Relaxed point defects in InAl2N3 (Cmc21)

Each is one defect in a periodic cell, named by the atoms that it adds and removes. Nearby atoms may have rearranged, and its site needn't be the most stable one. Unless it was free, the lattice is the bulk crystal's, which may come from another functional.

F in place of one N atom (Al24FIn12N35, charge +2), loosely relaxed in r2SCAN:
72
Lattice="9.7598 0 0 0 0 10.3982 4.8799 -8.4179 5.1991" pbc="T T T"
N 3.072 -0.831 0.688
N 6.689 -0.83 0.688
In 4.884 -3.788 2.61
Al 8.066 -3.759 2.58
Al 11.459 -3.759 2.58
In 9.761 -1.28 2.568
Al 3.213 -0.92 2.57
Al 6.552 -0.921 2.57
N 9.763 -4.471 3.016
N 4.883 -1.656 3.029
N 3.092 -4.784 3.296
N 6.674 -4.784 3.297
N 1.833 -1.99 3.292
N 7.932 -1.991 3.293
In 4.881 -7.433 5.146
Al 8.094 -7.509 5.18
Al 11.427 -7.508 5.18
Al 3.217 -4.68 5.181
Al 6.546 -4.681 5.181
In 9.76 -4.615 5.209
Al 1.695 -1.9 5.189
Al 8.067 -1.899 5.189
In 4.881 -1.792 5.212
N 9.76 -6.744 5.645
N 4.881 -3.924 5.624
N 9.761 -1.142 5.592
N 6.659 -6.455 5.881
N 12.862 -6.455 5.88
N 7.952 -3.646 5.892
N 11.569 -3.646 5.89
N 3.066 -0.827 5.89
N 6.696 -0.827 5.892
Al 6.696 -6.442 7.731
Al 12.828 -6.442 7.73
In 9.763 -6.613 7.824
In 4.884 -3.76 7.794
Al 8.091 -3.718 7.781
Al 11.434 -3.719 7.779
In 9.763 -1.074 7.832
Al 3.21 -0.908 7.782
Al 6.554 -0.909 7.783
F 4.883 -7.162 8.175
N 9.762 -4.485 8.228
N 4.882 -1.658 8.227
N 7.918 -7.592 8.486
N 11.608 -7.592 8.486
N 3.095 -4.771 8.485
N 6.671 -4.771 8.487
N 1.819 -1.979 8.491
N 7.947 -1.978 8.491
Al 8.086 -7.506 10.382
Al 11.437 -7.508 10.383
Al 3.214 -4.681 10.382
Al 6.549 -4.681 10.383
In 9.76 -4.612 10.412
Al 1.697 -1.896 10.378
Al 8.065 -1.895 10.379
In 4.88 -1.8 10.408
In 4.882 -7.445 10.754
N 9.761 -6.748 10.801
N 4.881 -3.933 10.825
N 9.761 -1.124 10.836
N 6.698 -6.433 11.081
N 12.824 -6.433 11.08
N 7.953 -3.64 11.089
N 11.569 -3.641 11.089
In 9.763 -6.614 12.997
Al 6.584 -6.517 12.994
Al 12.94 -6.517 12.994
N 4.882 -7.312 13.347
N 7.958 -7.579 13.69
N 11.566 -7.579 13.69

F in place of one N atom (Al24FIn12N35), loosely relaxed in r2SCAN:
72
Lattice="9.7598 0 0 0 0 10.3982 4.8799 -8.4179 5.1991" pbc="T T T"
N 3.078 -0.84 0.7
N 6.684 -0.84 0.7
In 4.883 -3.801 2.608
Al 8.089 -3.743 2.592
Al 11.434 -3.742 2.593
Al 3.188 -0.934 2.592
Al 6.575 -0.936 2.592
In 9.758 -0.931 2.773
N 9.762 -4.506 3.036
N 4.881 -1.66 3.032
N 3.084 -4.801 3.271
N 6.678 -4.804 3.27
N 1.836 -2.023 3.319
N 7.923 -2.026 3.318
In 4.882 -7.45 5.211
Al 8.098 -7.524 5.16
Al 11.424 -7.525 5.162
Al 3.21 -4.708 5.159
Al 6.553 -4.708 5.158
In 9.76 -4.623 5.222
Al 1.682 -1.938 5.209
Al 8.079 -1.938 5.208
In 4.88 -1.817 5.214
N 9.761 -6.762 5.628
N 4.881 -3.958 5.626
N 9.762 -1.283 5.743
N 6.713 -6.46 5.852
N 12.812 -6.46 5.855
N 7.937 -3.68 5.906
N 11.583 -3.681 5.906
N 3.071 -0.852 5.893
N 6.691 -0.851 5.893
Al 6.715 -6.398 7.708
Al 12.813 -6.403 7.712
In 9.763 -6.624 7.811
F 4.887 -6.477 7.802
In 4.884 -3.79 7.814
Al 8.106 -3.691 7.797
Al 11.42 -3.693 7.797
Al 3.201 -0.925 7.789
Al 6.563 -0.924 7.789
In 9.764 -1.008 7.854
N 9.764 -4.487 8.23
N 4.883 -1.669 8.23
N 7.926 -7.579 8.476
N 11.597 -7.579 8.478
N 3.045 -4.734 8.504
N 6.724 -4.731 8.505
N 1.811 -1.967 8.531
N 7.955 -1.965 8.531
In 4.879 -7.598 10.311
Al 8.067 -7.521 10.385
Al 11.455 -7.52 10.386
Al 3.213 -4.715 10.395
Al 6.551 -4.715 10.394
In 9.76 -4.622 10.415
Al 1.672 -1.902 10.429
Al 8.091 -1.9 10.428
In 4.88 -1.815 10.417
N 9.76 -6.767 10.799
N 4.881 -3.942 10.82
N 9.762 -1.139 10.917
N 6.646 -6.484 11.061
N 12.875 -6.483 11.065
N 7.953 -3.663 11.102
N 11.568 -3.665 11.102
Al 6.538 -6.551 12.962
In 9.763 -6.624 12.995
Al 12.986 -6.551 12.965
N 4.883 -7.304 13.448
N 7.955 -7.591 13.67
N 11.57 -7.591 13.672

F in place of one N atom (Al24FIn12N35, charge +1, atomic moments summing to 0.6 μB), loosely relaxed in r2SCAN:
72
Lattice="9.7598 0 0 0 0 10.3982 4.8799 -8.4179 5.1991" pbc="T T T"
N 3.08 -0.834 0.691
N 6.697 -0.834 0.691
In 4.89 -3.79 2.605
Al 8.088 -3.754 2.581
Al 11.452 -3.755 2.581
Al 3.202 -0.927 2.578
Al 6.577 -0.928 2.579
In 9.768 -1.089 2.666
N 9.77 -4.497 3.022
N 4.889 -1.65 3.025
N 3.098 -4.795 3.28
N 6.682 -4.796 3.279
N 1.85 -2.021 3.303
N 7.927 -2.023 3.303
In 4.89 -7.453 5.177
Al 8.1 -7.514 5.17
Al 11.438 -7.514 5.171
Al 3.224 -4.692 5.165
Al 6.555 -4.692 5.165
In 9.767 -4.622 5.208
Al 1.7 -1.923 5.191
Al 8.077 -1.922 5.191
In 4.888 -1.799 5.208
N 9.769 -6.755 5.636
N 4.889 -3.935 5.622
N 9.769 -1.224 5.679
N 6.685 -6.454 5.869
N 12.855 -6.454 5.87
N 7.953 -3.665 5.894
N 11.583 -3.666 5.894
N 3.073 -0.837 5.888
N 6.704 -0.836 5.888
Al 6.711 -6.408 7.721
Al 12.831 -6.41 7.721
In 9.771 -6.619 7.817
In 4.892 -3.763 7.801
Al 8.106 -3.701 7.783
Al 11.434 -3.702 7.783
Al 3.212 -0.914 7.783
Al 6.568 -0.914 7.782
In 9.77 -1.045 7.857
F 4.893 -6.759 8.099
N 9.771 -4.483 8.226
N 4.891 -1.656 8.226
N 7.923 -7.582 8.478
N 11.617 -7.582 8.478
N 3.077 -4.74 8.488
N 6.706 -4.738 8.49
N 1.826 -1.973 8.507
N 7.954 -1.972 8.506
Al 8.084 -7.513 10.378
Al 11.453 -7.512 10.378
Al 3.222 -4.693 10.382
Al 6.556 -4.693 10.383
In 9.769 -4.615 10.412
Al 1.694 -1.903 10.4
Al 8.084 -1.902 10.399
In 4.888 -1.803 10.411
In 4.889 -7.528 10.568
N 9.768 -6.759 10.794
N 4.889 -3.935 10.818
N 9.769 -1.148 10.849
N 6.678 -6.457 11.066
N 12.86 -6.457 11.066
N 7.959 -3.655 11.091
N 11.578 -3.657 11.09
In 9.771 -6.622 12.992
Al 6.568 -6.533 12.976
Al 12.972 -6.533 12.977
N 4.89 -7.312 13.388
N 7.962 -7.583 13.679
N 11.578 -7.583 13.68

F in place of one N atom (Al24FIn12N35, charge +2), loosely relaxed in HSE06:
72
Lattice="9.7598 0 0 0 0 10.3982 4.8799 -8.4179 5.1991" pbc="T T T"
N 3.083 -0.834 0.683
N 6.679 -0.829 0.684
In 4.881 -3.789 2.604
Al 8.068 -3.763 2.581
Al 11.464 -3.761 2.582
In 9.762 -1.295 2.555
Al 3.218 -0.921 2.568
Al 6.551 -0.917 2.569
N 9.766 -4.472 3.026
N 4.886 -1.665 3.034
N 3.099 -4.783 3.296
N 6.666 -4.777 3.295
N 1.829 -1.985 3.29
N 7.935 -1.99 3.291
In 4.883 -7.432 5.147
Al 8.093 -7.507 5.179
Al 11.425 -7.503 5.177
Al 3.211 -4.681 5.184
Al 6.545 -4.678 5.183
In 9.762 -4.622 5.207
Al 1.693 -1.897 5.191
Al 8.06 -1.899 5.192
In 4.881 -1.8 5.209
N 9.758 -6.741 5.648
N 4.877 -3.924 5.63
N 9.756 -1.146 5.599
N 6.655 -6.455 5.88
N 12.869 -6.46 5.879
N 7.962 -3.651 5.89
N 11.559 -3.647 5.892
N 3.077 -0.833 5.886
N 6.682 -0.827 5.886
Al 6.703 -6.44 7.73
Al 12.83 -6.442 7.729
In 9.761 -6.612 7.817
In 4.882 -3.763 7.793
Al 8.095 -3.72 7.782
Al 11.436 -3.716 7.785
In 9.76 -1.063 7.826
Al 3.215 -0.911 7.781
Al 6.557 -0.906 7.782
F 4.888 -7.164 8.172
N 9.767 -4.49 8.235
N 4.887 -1.665 8.232
N 7.928 -7.588 8.483
N 11.597 -7.583 8.482
N 3.099 -4.771 8.485
N 6.667 -4.767 8.484
N 1.81 -1.97 8.489
N 7.954 -1.976 8.488
Al 8.082 -7.507 10.385
Al 11.434 -7.503 10.384
Al 3.209 -4.68 10.385
Al 6.548 -4.677 10.384
In 9.763 -4.616 10.414
Al 1.697 -1.891 10.379
Al 8.059 -1.894 10.378
In 4.882 -1.809 10.405
In 4.881 -7.456 10.766
N 9.756 -6.744 10.807
N 4.877 -3.931 10.828
N 9.756 -1.118 10.834
N 6.691 -6.432 11.082
N 12.831 -6.437 11.081
N 7.962 -3.643 11.087
N 11.56 -3.638 11.088
In 9.761 -6.604 12.992
Al 6.589 -6.515 13.001
Al 12.943 -6.519 12.999
N 4.888 -7.316 13.355
N 7.969 -7.578 13.687
N 11.555 -7.572 13.686

F in place of one N atom (Al24FIn12N35, charge +1, atomic moments summing to 0.6 μB), relaxed in HSE06:
72
Lattice="9.7598 0 0 0 0 10.3982 4.8799 -8.4179 5.1991" pbc="T T T"
N 3.089 -0.841 0.685
N 6.689 -0.835 0.687
In 4.889 -3.786 2.601
Al 8.088 -3.756 2.584
Al 11.457 -3.752 2.586
Al 3.209 -0.928 2.576
Al 6.578 -0.924 2.578
In 9.767 -1.092 2.655
N 9.773 -4.496 3.03
N 4.895 -1.657 3.029
N 3.107 -4.794 3.279
N 6.673 -4.79 3.278
N 1.842 -2.011 3.3
N 7.937 -2.019 3.301
In 4.891 -7.455 5.181
Al 8.098 -7.514 5.171
Al 11.436 -7.51 5.171
Al 3.218 -4.691 5.168
Al 6.553 -4.689 5.166
In 9.769 -4.627 5.208
Al 1.699 -1.92 5.192
Al 8.071 -1.923 5.194
In 4.89 -1.807 5.2
N 9.765 -6.751 5.638
N 4.885 -3.933 5.627
N 9.764 -1.215 5.675
N 6.678 -6.455 5.868
N 12.862 -6.459 5.866
N 7.963 -3.67 5.893
N 11.572 -3.665 5.894
N 3.084 -0.842 5.883
N 6.692 -0.836 5.886
Al 6.713 -6.409 7.72
Al 12.834 -6.41 7.719
In 9.769 -6.619 7.811
In 4.89 -3.773 7.798
Al 8.112 -3.705 7.785
Al 11.433 -3.702 7.786
Al 3.218 -0.917 7.782
Al 6.568 -0.912 7.784
In 9.769 -1.044 7.853
F 4.894 -6.755 8.097
N 9.774 -4.493 8.233
N 4.894 -1.667 8.229
N 7.933 -7.58 8.476
N 11.609 -7.574 8.476
N 3.08 -4.739 8.487
N 6.703 -4.736 8.486
N 1.821 -1.967 8.502
N 7.96 -1.971 8.502
Al 8.083 -7.511 10.38
Al 11.45 -7.508 10.379
Al 3.218 -4.692 10.384
Al 6.555 -4.69 10.383
In 9.77 -4.621 10.409
Al 1.691 -1.902 10.398
Al 8.081 -1.904 10.399
In 4.891 -1.809 10.408
In 4.89 -7.526 10.573
N 9.765 -6.753 10.804
N 4.885 -3.931 10.823
N 9.765 -1.144 10.854
N 6.671 -6.458 11.066
N 12.867 -6.461 11.066
N 7.968 -3.661 11.09
N 11.569 -3.657 11.092
In 9.768 -6.615 12.99
Al 6.571 -6.532 12.981
Al 12.977 -6.536 12.981
N 4.895 -7.319 13.398
N 7.971 -7.583 13.677
N 11.569 -7.576 13.676

F in place of one N atom (Al24FIn12N35), loosely relaxed in HSE06:
72
Lattice="9.7598 0 0 0 0 10.3982 4.8799 -8.4179 5.1991" pbc="T T T"
N 3.087 -0.847 0.696
N 6.676 -0.841 0.698
In 4.881 -3.795 2.605
Al 8.091 -3.743 2.595
Al 11.438 -3.74 2.596
Al 3.192 -0.938 2.591
Al 6.579 -0.934 2.594
In 9.758 -0.92 2.77
N 9.765 -4.507 3.044
N 4.887 -1.664 3.036
N 3.093 -4.8 3.268
N 6.67 -4.797 3.267
N 1.825 -2.013 3.316
N 7.937 -2.021 3.317
In 4.883 -7.454 5.209
Al 8.096 -7.524 5.163
Al 11.422 -7.521 5.162
Al 3.206 -4.705 5.159
Al 6.551 -4.703 5.158
In 9.762 -4.626 5.22
Al 1.68 -1.936 5.21
Al 8.075 -1.939 5.212
In 4.882 -1.822 5.208
N 9.758 -6.758 5.632
N 4.877 -3.952 5.632
N 9.758 -1.274 5.746
N 6.705 -6.459 5.85
N 12.82 -6.463 5.849
N 7.946 -3.685 5.905
N 11.574 -3.68 5.907
N 3.078 -0.855 5.891
N 6.682 -0.85 5.893
Al 6.718 -6.401 7.708
Al 12.816 -6.404 7.708
In 9.761 -6.623 7.808
F 4.889 -6.478 7.797
In 4.884 -3.791 7.811
Al 8.111 -3.694 7.8
Al 11.419 -3.692 7.801
Al 3.207 -0.927 7.791
Al 6.564 -0.923 7.793
In 9.761 -1.015 7.859
N 9.767 -4.495 8.239
N 4.887 -1.678 8.236
N 7.936 -7.58 8.475
N 11.589 -7.572 8.474
N 3.05 -4.733 8.501
N 6.719 -4.729 8.501
N 1.807 -1.962 8.53
N 7.959 -1.965 8.532
In 4.88 -7.602 10.297
Al 8.062 -7.518 10.386
Al 11.453 -7.515 10.385
Al 3.209 -4.718 10.396
Al 6.549 -4.715 10.394
In 9.762 -4.63 10.417
Al 1.667 -1.898 10.431
Al 8.089 -1.901 10.433
In 4.883 -1.822 10.415
N 9.756 -6.766 10.806
N 4.878 -3.942 10.825
N 9.757 -1.133 10.926
N 6.631 -6.49 11.059
N 12.889 -6.493 11.059
N 7.961 -3.669 11.101
N 11.561 -3.666 11.101
In 9.761 -6.618 12.989
Al 12.987 -6.552 12.963
Al 6.542 -6.549 12.964
N 4.886 -7.312 13.448
N 7.962 -7.59 13.669
N 11.561 -7.585 13.669
